Relaxed structures: P-4m2 AlInP2(001) [zincblende (100)] on C2221 BaNb2O6(021)

6 cells of AlInP2(001) on 1 of BaNb2O6(021), with [100] along [100]; the film is strained by −0.2% and −3.1% in the plane and +1.8% along its normal. The learned potential PET-MAD placed the film on the substrate, for up to three pairs of terminations. DFT then relaxed up to 6 Å on each side of the interface, with the rest of the substrate held and the rest of the film rigid, and the same atoms of each slab alone.

The interface (24 Al, 16 Ba, 24 In, 32 Nb, 96 O and 48 P atoms), relaxed in r2SCAN+rVV10:
240
Lattice="7.7481 0 0 -3.8741 11.9725 0 0 0 57.6" pbc="T T F"
O 5.537 0.828 6.742
O -2.101 6.919 6.954
O 2.097 7.098 7.049
Ba 3.909 8.933 7.186
Ba 3.977 2.82 7.685
O -3.701 11.83 7.931
Nb 6.024 0.117 8.29
O 1.816 10.146 8.345
O -1.725 10.056 8.485
O 3.718 0.358 8.556
Nb -1.945 6.274 8.595
O -0.006 6.034 8.692
Nb 1.875 6.394 8.666
Nb 1.922 0.054 8.87
O 5.492 4.417 8.956
O 3.922 6.634 9.017
O 2.305 4.535 9.059
O 6.097 1.84 9.242
O 1.598 1.937 9.167
O 3.921 9.239 9.916
O -1.617 7.484 10.199
O 1.68 7.598 10.163
Nb -1.954 9.358 10.271
Nb 1.857 9.671 10.284
O 3.867 2.821 10.516
Nb 6.012 3.237 10.534
O 2.165 11.517 10.508
Nb 2.042 3.261 10.552
O 0.015 3.798 10.596
O -2.111 11.516 10.633
O 0.011 9.773 10.684
Ba 3.848 6.767 11.711
O 1.715 2.061 12.094
O 6.068 2.053 12.102
O 2.195 4.577 12.11
O 5.56 4.559 12.071
Ba 3.932 0.357 12.174
Ba 0.003 6.324 12.17
O -2.389 9.375 12.156
O 2.424 9.407 12.163
Ba 0 0.072 12.678
O -0.004 8.934 13.555
O 3.878 2.875 13.679
Nb 2.086 3.34 13.681
Nb 5.936 3.406 13.656
O -0.008 3.86 13.685
O -2.19 7.15 13.691
O 2.186 7.163 13.665
Nb -2.062 9.168 14.033
Nb 1.788 9.159 13.963
O -1.646 11.094 14.271
O 1.646 11.099 14.274
O 3.882 9.411 14.417
O 1.457 1.831 14.754
O 6.247 1.831 14.754
O 0.008 6.224 15.091
O 2.228 4.54 15.238
O 5.52 4.535 15.235
Nb -2.085 6.476 15.546
Nb 1.812 6.466 15.475
Nb 2.085 0.322 15.827
O 3.879 0.787 15.83
O -1.688 8.472 15.843
O 1.685 8.485 15.817
O 3.866 11.775 15.823
Nb 5.936 0.256 15.852
O 3.87 6.7 15.953
Ba 0 3.59 16.83
O -1.685 10.987 17.305
O 1.688 10.97 17.329
O 1.688 1.537 17.439
Ba 3.874 3.241 17.416
O -1.457 6.254 17.384
O 1.501 6.254 17.384
Ba 3.874 9.266 17.351
O 6.064 1.52 17.463
Ba 0 8.918 17.937
O 3.87 5.807 18.815
Nb 5.96 0.213 18.94
Nb 2.062 0.279 18.915
O 3.866 0.733 18.945
O 6.06 4.036 18.924
O 3.878 11.72 18.938
O 1.685 4.023 18.95
Nb 5.663 6.032 19.222
Nb 1.812 6.041 19.292
O -2.228 7.973 19.533
O 2.228 7.968 19.53
O 0.008 6.284 19.677
O -1.502 10.677 20.013
O 1.457 10.677 20.013
O 3.882 3.097 20.35
O 1.646 1.408 20.494
O 6.102 1.413 20.497
Nb 5.686 3.339 20.735
Nb 1.788 3.349 20.805
O 2.186 5.345 21.103
O 5.558 5.358 21.076
O -0.008 8.648 21.082
Nb -1.812 9.101 21.112
Nb 2.085 9.168 21.086
O 3.878 9.633 21.089
O -0.004 3.573 21.212
Ba 3.874 0.463 22.089
Ba -0.041 0.186 22.599
O 2.398 3.138 22.64
O 5.371 3.151 22.623
Ba -0.007 6.172 22.583
O 2.198 7.924 22.634
O 1.707 10.455 22.631
O -2.175 7.911 22.671
O -1.678 10.43 22.7
Ba 3.9 5.714 23.087
O -0.027 2.768 24.076
O 2.07 0.964 24.152
O 0.033 8.631 24.169
Nb -1.725 9.188 24.233
Nb 2.042 9.287 24.183
O 3.872 9.624 24.243
O 5.598 0.993 24.256
Nb 1.738 3.159 24.48
Nb 5.667 2.869 24.561
O 6.112 4.892 24.722
O 1.616 5.034 24.657
O 3.849 3.233 24.873
O 1.564 10.665 25.376
O -1.644 10.554 25.614
O 3.834 5.892 25.716
O -2.228 7.915 25.674
O 2.231 8.09 25.829
Nb 1.914 0.486 25.911
O 0.075 0.154 26.209
Nb -1.82 6.121 26.187
O 1.705 2.449 26.294
Nb 2.057 6.289 26.289
Nb 5.641 0.328 26.381
O 0.053 6.3 26.387
O 5.946 2.287 26.461
O 3.726 0.636 26.698
Ba 3.933 9.639 27.253
Ba 3.829 3.245 27.766
O 5.424 5.59 27.846
O 1.981 11.348 27.93
O 2.495 5.97 28.011
In 4.13 6.396 29.502
In 0.627 10.698 29.584
In 0.266 2.644 30.021
P 0.418 8.337 30.132
P 0.378 0.274 30.255
P 4.209 1.004 30.344
P 0.308 4.993 30.346
P 4.267 8.736 30.269
P 4.173 4.279 30.675
Al -1.489 8.594 31.601
Al 2.289 8.58 31.633
Al 2.295 0.604 31.72
Al 6.164 0.61 31.712
Al 2.185 4.633 31.847
Al 6.181 4.644 31.83
P -1.577 6.671 33.041
P -1.552 10.564 32.985
P 2.293 10.572 32.989
P 2.218 2.584 33.071
P 6.19 2.591 33.059
P 2.274 6.659 33.059
In 4.204 2.608 34.621
In 0.343 6.618 34.65
In 4.229 6.616 34.632
In 0.365 10.59 34.622
In 4.246 10.591 34.602
In 0.331 2.601 34.687
P 0.351 0.618 36.184
P 4.225 0.618 36.184
P 0.351 4.608 36.184
P 4.225 4.608 36.184
P 0.351 8.599 36.184
P 4.225 8.599 36.184
Al 2.288 0.618 37.531
Al 6.162 0.618 37.531
Al 2.288 4.609 37.531
Al 6.162 4.609 37.531
Al -1.586 8.6 37.531
Al 2.288 8.6 37.531
P 2.285 2.613 38.828
P 6.159 2.613 38.828
P -1.589 6.604 38.828
P 2.285 6.604 38.828
P -1.589 10.594 38.828
P 2.285 10.594 38.828
In 0.348 2.614 40.43
In 4.222 2.614 40.43
In 0.348 6.605 40.43
In 4.222 6.605 40.43
In 0.348 10.596 40.43
In 4.222 10.596 40.43
P 0.351 0.618 41.975
P 4.225 0.618 41.975
P 0.351 4.608 41.975
P 4.225 4.608 41.975
P 0.351 8.599 41.975
P 4.225 8.599 41.975
Al 2.288 0.618 43.322
Al 6.162 0.618 43.322
Al 2.288 4.609 43.322
Al 6.162 4.609 43.322
Al -1.586 8.6 43.322
Al 2.288 8.6 43.322
P 2.285 2.613 44.619
P 6.159 2.613 44.619
P -1.589 6.604 44.619
P 2.285 6.604 44.619
P -1.589 10.594 44.619
P 2.285 10.594 44.619
In 0.348 2.614 46.221
In 4.222 2.614 46.221
In 0.348 6.605 46.221
In 4.222 6.605 46.221
In 0.348 10.596 46.221
In 4.222 10.596 46.221
P 0.353 0.598 47.76
P 4.228 0.639 47.761
P 0.354 4.629 47.761
P 4.227 4.589 47.76
P 0.353 8.58 47.76
P 4.228 8.62 47.761
Al 2.289 0.623 49.127
Al 6.166 0.622 49.129
Al 2.292 4.612 49.129
Al 6.163 4.614 49.127
Al -1.582 8.603 49.129
Al 2.289 8.605 49.127
P 1.896 2.617 50.481
P 6.559 2.619 50.486
P -1.978 6.608 50.481
P 2.685 6.61 50.486
P -1.189 10.601 50.486
P 1.896 10.599 50.481
In 4.229 2.601 50.852
In 0.355 6.592 50.852
In 4.229 10.583 50.852

The strained slab of P-4m2 AlInP2(001) [zincblende (100)] alone (24 Al, 24 In and 48 P atoms), relaxed in r2SCAN+rVV10:
96
Lattice="7.7481 0 0 -3.8741 11.9725 0 0 0 34.56" pbc="T T F"
In 0.347 2.628 6.808
In 4.221 6.619 6.807
In 0.347 10.61 6.807
P 0.347 0.28 7.161
P 4.221 0.986 7.16
P 4.221 4.271 7.16
P 0.346 4.977 7.161
P 0.347 8.262 7.16
P 4.221 8.967 7.16
Al 2.284 0.633 8.569
Al 6.157 0.633 8.569
Al 2.284 4.624 8.569
Al 6.157 4.624 8.569
Al -1.59 8.614 8.569
Al 2.284 8.614 8.569
P 2.266 2.628 9.886
P 6.176 2.628 9.886
P -1.608 6.619 9.886
P 2.302 6.619 9.886
P -1.572 10.609 9.886
P 2.266 10.61 9.886
In 0.347 2.628 11.501
In 4.221 2.627 11.476
In 0.347 6.618 11.476
In 4.221 6.619 11.501
In 0.347 10.609 11.501
In 4.221 10.609 11.476
P 0.348 0.632 13.035
P 4.222 0.632 13.035
P 0.347 4.623 13.035
P 4.222 4.623 13.035
P 0.347 8.614 13.035
P 4.222 8.614 13.035
Al 2.284 0.632 14.382
Al 6.159 0.632 14.382
Al 2.284 4.623 14.382
Al 6.159 4.623 14.382
Al -1.59 8.614 14.382
Al 2.284 8.614 14.382
P 2.282 2.627 15.679
P 6.156 2.627 15.679
P -1.592 6.618 15.679
P 2.282 6.618 15.679
P -1.592 10.609 15.679
P 2.282 10.609 15.679
In 0.345 2.629 17.281
In 4.219 2.629 17.281
In 0.345 6.62 17.281
In 4.219 6.62 17.281
In 0.345 10.61 17.281
In 4.219 10.61 17.281
P 0.348 0.632 18.826
P 4.222 0.632 18.826
P 0.347 4.623 18.826
P 4.222 4.623 18.826
P 0.347 8.614 18.826
P 4.222 8.614 18.826
Al 2.284 0.632 20.173
Al 6.159 0.632 20.173
Al 2.284 4.623 20.173
Al 6.159 4.623 20.173
Al -1.59 8.614 20.173
Al 2.284 8.614 20.173
P 2.282 2.627 21.47
P 6.156 2.627 21.47
P -1.592 6.618 21.47
P 2.282 6.618 21.47
P -1.592 10.609 21.47
P 2.282 10.609 21.47
In 0.345 2.629 23.072
In 4.219 2.629 23.072
In 0.345 6.62 23.072
In 4.219 6.62 23.072
In 0.345 10.61 23.072
In 4.219 10.61 23.072
P 0.349 0.613 24.611
P 4.225 0.653 24.612
P 0.351 4.644 24.612
P 4.223 4.604 24.611
P 0.349 8.595 24.611
P 4.225 8.635 24.612
Al 2.286 0.638 25.978
Al 6.162 0.636 25.98
Al 2.288 4.627 25.98
Al 6.16 4.629 25.978
Al -1.586 8.618 25.98
Al 2.286 8.62 25.978
P 1.893 2.631 27.332
P 6.555 2.633 27.337
P -1.981 6.622 27.332
P 2.681 6.624 27.337
P -1.193 10.615 27.337
P 1.893 10.613 27.332
In 4.225 2.615 27.703
In 0.351 6.606 27.703
In 4.225 10.597 27.703
